Relaxed crystal structures

Ni5IrTe4 (Pm), relaxed in r2SCAN:
{"group": "Pm", "cell": {"a": 7.583, "b": 3.82, "c": 6.167, "beta": 88}, "sites": [["Ni", "1a", 0.375, 0, 0], ["Ni", "1a", 0.8903, 0, 0.0418], ["Ni", "1b", 0.138, 0.5, 0.0132], ["Ni", "1b", 0.6443, 0.5, 0.0302], ["Ni", "1a", 0.6538, 0, 0.7478], ["Ir", "1b", 0.3811, 0.5, 0.3073], ["Te", "1a", 0.13, 0, 0.3072], ["Te", "1a", 0.632, 0, 0.3211], ["Te", "1b", 0.4004, 0.5, 0.741], ["Te", "1b", 0.8941, 0.5, 0.7603]]}

Ni35IrTe24 (Pm), relaxed in r2SCAN:
{"group": "Pm", "cell": {"a": 15.087, "b": 11.375, "c": 6.095, "beta": 88.78}, "sites": [["Ir", "1b", 0.184, 0.5, 0.2833], ["Ni", "2c", 0.1825, 0.1677, 0.2868], ["Ni", "1b", 0.6833, 0.5, 0.2904], ["Ni", "2c", 0.6833, 0.1664, 0.2911], ["Ni", "1a", 0.3178, 0, 0.7132], ["Ni", "2c", 0.3195, 0.3299, 0.7141], ["Ni", "1a", 0.8166, 0, 0.7132], ["Ni", "2c", 0.816, 0.333, 0.7119], ["Ni", "1a", 0.187, 0, 0.9913], ["Ni", "2c", 0.1833, 0.3313, 0.9797], ["Ni", "1a", 0.6864, 0, 0.9924], ["Ni", "2c", 0.6865, 0.3333, 0.9923], ["Ni", "1b", 0.3156, 0.5, -0.0011], ["Ni", "2c", 0.3132, 0.1661, 0.0122], ["Ni", "1b", 0.8133, 0.5, 0.0094], ["Ni", "2c", 0.8131, 0.1662, 0.0111], ["Ni", "1a", 0.4374, 0, 0.012], ["Ni", "2c", 0.4378, 0.3327, 0.0127], ["Ni", "1a", 0.9365, 0, 0.0113], ["Ni", "2c", 0.9364, 0.3337, 0.0079], ["Ni", "1b", 0.0615, 0.5, 0.9836], ["Ni", "2c", 0.0628, 0.1647, 0.9898], ["Ni", "1b", 0.5632, 0.5, 0.9927], ["Ni", "2c", 0.5638, 0.1665, 0.994], ["Te", "1a", 0.0609, 0, 0.2722], ["Te", "2c", 0.0589, 0.3299, 0.2748], ["Te", "1a", 0.5612, 0, 0.2751], ["Te", "2c", 0.5615, 0.3333, 0.2747], ["Te", "1b", 0.4399, 0.5, 0.7278], ["Te", "2c", 0.4397, 0.1661, 0.7314], ["Te", "1b", 0.9382, 0.5, 0.7246], ["Te", "2c", 0.9383, 0.1665, 0.7293], ["Te", "1a", 0.3088, 0, 0.2874], ["Te", "2c", 0.3091, 0.3314, 0.29], ["Te", "1a", 0.8083, 0, 0.2887], ["Te", "2c", 0.8082, 0.3332, 0.2866], ["Te", "1b", 0.192, 0.5, 0.7165], ["Te", "2c", 0.192, 0.166, 0.7119], ["Te", "1b", 0.6915, 0.5, 0.7151], ["Te", "2c", 0.6916, 0.1666, 0.7152]]}

Ni11IrTe8 (Pm), no spin, relaxed in r2SCAN:
{"group": "Pm", "cell": {"a": 7.551, "b": 3.804, "c": 12.257, "beta": 88.48}, "sites": [["Ir", "1b", 0.3652, 0.5, 0.1399], ["Ni", "1b", 0.366, 0.5, 0.6428], ["Ni", "1a", 0.6375, 0, 0.361], ["Ni", "1a", 0.6326, 0, 0.8524], ["Ni", "1a", 0.3573, 0, 0.9844], ["Ni", "1a", 0.3761, 0, 0.4963], ["Ni", "1b", 0.6217, 0.5, -0.0039], ["Ni", "1b", 0.6329, 0.5, 0.508], ["Ni", "1a", 0.869, 0, 0.0053], ["Ni", "1a", 0.8776, 0, 0.5045], ["Ni", "1b", 0.1196, 0.5, 0.992], ["Ni", "1b", 0.1286, 0.5, 0.495], ["Te", "1a", 0.1121, 0, 0.1397], ["Te", "1a", 0.1235, 0, 0.6348], ["Te", "1b", 0.8811, 0.5, 0.3647], ["Te", "1b", 0.8748, 0.5, 0.864], ["Te", "1a", 0.615, 0, 0.1468], ["Te", "1a", 0.6186, 0, 0.6425], ["Te", "1b", 0.3886, 0.5, 0.3597], ["Te", "1b", 0.3786, 0.5, 0.8523]]}

Ni45IrTe32 (Pm), relaxed in r2SCAN:
{"group": "Pm", "cell": {"a": 15.023, "b": 7.562, "c": 12.24, "beta": 89.18}, "sites": [["Ir", "1b", 0.1887, 0.5, 0.15], ["Ni", "1a", 0.1888, 0, 0.1471], ["Ni", "1a", 0.6836, 0, 0.1431], ["Ni", "1b", 0.6838, 0.5, 0.1431], ["Ni", "1a", 0.1829, 0, 0.6405], ["Ni", "1b", 0.1824, 0.5, 0.6392], ["Ni", "1a", 0.6821, 0, 0.6465], ["Ni", "1b", 0.6822, 0.5, 0.6458], ["Ni", "2c", 0.8156, 0.2503, 0.3557], ["Ni", "2c", 0.3179, 0.2507, 0.8497], ["Ni", "2c", 0.8176, 0.2495, 0.8568], ["Ni", "2c", 0.1873, 0.2516, 0.9926], ["Ni", "2c", 0.6861, 0.2501, 0.9953], ["Ni", "2c", 0.1834, 0.247, 0.4913], ["Ni", "2c", 0.6878, 0.25, 0.4957], ["Ni", "1a", 0.3128, 0, -0.0034], ["Ni", "1b", 0.3147, 0.5, -0.0032], ["Ni", "1a", 0.8144, 0, 0.0052], ["Ni", "1b", 0.8144, 0.5, 0.0043], ["Ni", "1a", 0.3087, 0, 0.4967], ["Ni", "1b", 0.31, 0.5, 0.4986], ["Ni", "1a", 0.8114, 0, 0.5061], ["Ni", "1b", 0.8117, 0.5, 0.5058], ["Ni", "2c", 0.4391, 0.2489, -0.0008], ["Ni", "2c", 0.9389, 0.2511, 0.0052], ["Ni", "2c", 0.4374, 0.25, 0.502], ["Ni", "2c", 0.9341, 0.2498, 0.5057], ["Ni", "1a", 0.0655, 0, 0.997], ["Ni", "1b", 0.0669, 0.5, 0.9937], ["Ni", "1a", 0.5623, 0, 0.9946], ["Ni", "1b", 0.5626, 0.5, 0.9948], ["Ni", "1a", 0.06, 0, 0.4957], ["Ni", "1b", 0.0588, 0.5, 0.4969], ["Ni", "1a", 0.5653, 0, 0.4951], ["Ni", "1b", 0.5649, 0.5, 0.4949], ["Te", "2c", 0.0624, 0.2466, 0.1377], ["Te", "2c", 0.5612, 0.2498, 0.1348], ["Te", "2c", 0.0592, 0.2499, 0.6395], ["Te", "2c", 0.5613, 0.25, 0.6391], ["Te", "1a", 0.4378, 0, 0.3676], ["Te", "1b", 0.4374, 0.5, 0.3671], ["Te", "1a", 0.9369, 0, 0.3617], ["Te", "1b", 0.9373, 0.5, 0.3609], ["Te", "1a", 0.4395, 0, 0.8593], ["Te", "1b", 0.4398, 0.5, 0.8601], ["Te", "1a", 0.9398, 0, 0.8667], ["Te", "1b", 0.9405, 0.5, 0.8656], ["Te", "2c", 0.3134, 0.2461, 0.1394], ["Te", "2c", 0.8092, 0.2501, 0.142], ["Te", "2c", 0.308, 0.2495, 0.6393], ["Te", "2c", 0.8086, 0.2499, 0.6471], ["Te", "1a", 0.187, 0, 0.3566], ["Te", "1b", 0.1867, 0.5, 0.363], ["Te", "1a", 0.6905, 0, 0.3535], ["Te", "1b", 0.6902, 0.5, 0.3536], ["Te", "1a", 0.1903, 0, 0.855], ["Te", "1b", 0.1922, 0.5, 0.8511], ["Te", "1a", 0.6918, 0, 0.8585], ["Te", "1b", 0.6919, 0.5, 0.8581]]}

Ni40IrTe32 (Pm), relaxed in r2SCAN:
{"group": "Pm", "cell": {"a": 14.955, "b": 7.494, "c": 12.435, "beta": 89.44}, "sites": [["Ir", "1b", 0.1876, 0.5, 0.1515], ["Ni", "1a", 0.1822, 0, 0.6448], ["Ni", "1b", 0.1822, 0.5, 0.6411], ["Ni", "1a", 0.682, 0, 0.6474], ["Ni", "1b", 0.682, 0.5, 0.646], ["Ni", "2c", 0.3193, 0.2486, 0.8512], ["Ni", "2c", 0.8187, 0.2501, 0.8551], ["Ni", "2c", 0.1915, 0.2545, 0.9946], ["Ni", "2c", 0.6928, 0.2498, 0.9971], ["Ni", "2c", 0.1837, 0.2477, 0.4938], ["Ni", "2c", 0.6837, 0.25, 0.4986], ["Ni", "1a", 0.3145, 0, 0.0013], ["Ni", "1b", 0.3151, 0.5, 0.0006], ["Ni", "1a", 0.817, 0, 0.0034], ["Ni", "1b", 0.8168, 0.5, 0.003], ["Ni", "1a", 0.307, 0, 0.501], ["Ni", "1b", 0.3082, 0.5, 0.5001], ["Ni", "1a", 0.8066, 0, 0.5041], ["Ni", "1b", 0.8069, 0.5, 0.5034], ["Ni", "2c", 0.4381, 0.248, -0.0007], ["Ni", "2c", 0.9388, 0.251, 0.0003], ["Ni", "2c", 0.4352, 0.2506, 0.5076], ["Ni", "2c", 0.9341, 0.2505, 0.5075], ["Ni", "1a", 0.065, 0, 0.9927], ["Ni", "1b", 0.069, 0.5, 0.9914], ["Ni", "1a", 0.5648, 0, 0.9931], ["Ni", "1b", 0.5658, 0.5, 0.9919], ["Ni", "1a", 0.0615, 0, 0.4998], ["Ni", "1b", 0.0606, 0.5, 0.4988], ["Ni", "1a", 0.5621, 0, 0.5029], ["Ni", "1b", 0.5618, 0.5, 0.5018], ["Te", "2c", 0.062, 0.2435, 0.1325], ["Te", "2c", 0.5652, 0.251, 0.126], ["Te", "2c", 0.0595, 0.2507, 0.6423], ["Te", "2c", 0.5584, 0.2504, 0.646], ["Te", "1a", 0.4364, 0, 0.3746], ["Te", "1b", 0.4367, 0.5, 0.3727], ["Te", "1a", 0.9338, 0, 0.3744], ["Te", "1b", 0.9335, 0.5, 0.3731], ["Te", "1a", 0.4409, 0, 0.8559], ["Te", "1b", 0.4399, 0.5, 0.8578], ["Te", "1a", 0.9416, 0, 0.8571], ["Te", "1b", 0.944, 0.5, 0.8577], ["Te", "2c", 0.3166, 0.2446, 0.1411], ["Te", "2c", 0.8129, 0.2502, 0.1363], ["Te", "2c", 0.3075, 0.25, 0.6424], ["Te", "2c", 0.8081, 0.2499, 0.6458], ["Te", "1a", 0.1861, 0, 0.3604], ["Te", "1b", 0.1855, 0.5, 0.3631], ["Te", "1a", 0.6859, 0, 0.365], ["Te", "1b", 0.6861, 0.5, 0.3648], ["Te", "1a", 0.1914, 0, 0.8575], ["Te", "1b", 0.1935, 0.5, 0.8498], ["Te", "1a", 0.6925, 0, 0.8563], ["Te", "1b", 0.693, 0.5, 0.8553]]}

CuNi40IrTe32 (Pm), relaxed in r2SCAN:
{"group": "Pm", "cell": {"a": 15.032, "b": 7.543, "c": 12.325, "beta": 89.47}, "sites": [["Ir", "1b", 0.1891, 0.5, 0.1518], ["Cu", "1a", 0.1887, 0, 0.1419], ["Ni", "1a", 0.1825, 0, 0.6446], ["Ni", "1b", 0.1825, 0.5, 0.6423], ["Ni", "1a", 0.682, 0, 0.6462], ["Ni", "1b", 0.6821, 0.5, 0.6453], ["Ni", "2c", 0.3187, 0.2492, 0.8524], ["Ni", "2c", 0.8183, 0.2501, 0.8545], ["Ni", "2c", 0.1891, 0.252, 0.9958], ["Ni", "2c", 0.6939, 0.2497, 0.9969], ["Ni", "2c", 0.1842, 0.2477, 0.494], ["Ni", "2c", 0.6834, 0.2499, 0.4981], ["Ni", "1a", 0.3141, 0, 0.0022], ["Ni", "1b", 0.3147, 0.5, -0.0016], ["Ni", "1a", 0.8167, 0, 0.0038], ["Ni", "1b", 0.817, 0.5, 0.0036], ["Ni", "1a", 0.3078, 0, 0.5007], ["Ni", "1b", 0.3087, 0.5, 0.501], ["Ni", "1a", 0.8068, 0, 0.5033], ["Ni", "1b", 0.8071, 0.5, 0.5029], ["Ni", "2c", 0.4407, 0.2476, 0.9986], ["Ni", "2c", 0.9369, 0.2506, 0], ["Ni", "2c", 0.4352, 0.2501, 0.507], ["Ni", "2c", 0.9345, 0.2498, 0.5069], ["Ni", "1a", 0.0636, 0, 0.9981], ["Ni", "1b", 0.0676, 0.5, 0.9917], ["Ni", "1a", 0.5671, 0, 0.9935], ["Ni", "1b", 0.5681, 0.5, 0.9925], ["Ni", "1a", 0.0615, 0, 0.4991], ["Ni", "1b", 0.061, 0.5, 0.4991], ["Ni", "1a", 0.5619, 0, 0.5022], ["Ni", "1b", 0.5616, 0.5, 0.5016], ["Te", "2c", 0.0586, 0.2533, 0.1343], ["Te", "2c", 0.5667, 0.2515, 0.1254], ["Te", "2c", 0.0601, 0.2504, 0.6422], ["Te", "2c", 0.5587, 0.2503, 0.6461], ["Te", "1a", 0.4368, 0, 0.3728], ["Te", "1b", 0.4366, 0.5, 0.372], ["Te", "1a", 0.9336, 0, 0.3731], ["Te", "1b", 0.9339, 0.5, 0.3726], ["Te", "1a", 0.4398, 0, 0.8595], ["Te", "1b", 0.4398, 0.5, 0.8606], ["Te", "1a", 0.942, 0, 0.8593], ["Te", "1b", 0.9433, 0.5, 0.8585], ["Te", "2c", 0.3199, 0.2528, 0.1406], ["Te", "2c", 0.8122, 0.2497, 0.1372], ["Te", "2c", 0.3076, 0.2497, 0.643], ["Te", "2c", 0.8081, 0.2499, 0.645], ["Te", "1a", 0.1863, 0, 0.3601], ["Te", "1b", 0.1861, 0.5, 0.3638], ["Te", "1a", 0.686, 0, 0.364], ["Te", "1b", 0.686, 0.5, 0.3641], ["Te", "1a", 0.1909, 0, 0.8591], ["Te", "1b", 0.193, 0.5, 0.8529], ["Te", "1a", 0.6935, 0, 0.8565], ["Te", "1b", 0.6937, 0.5, 0.8557]]}
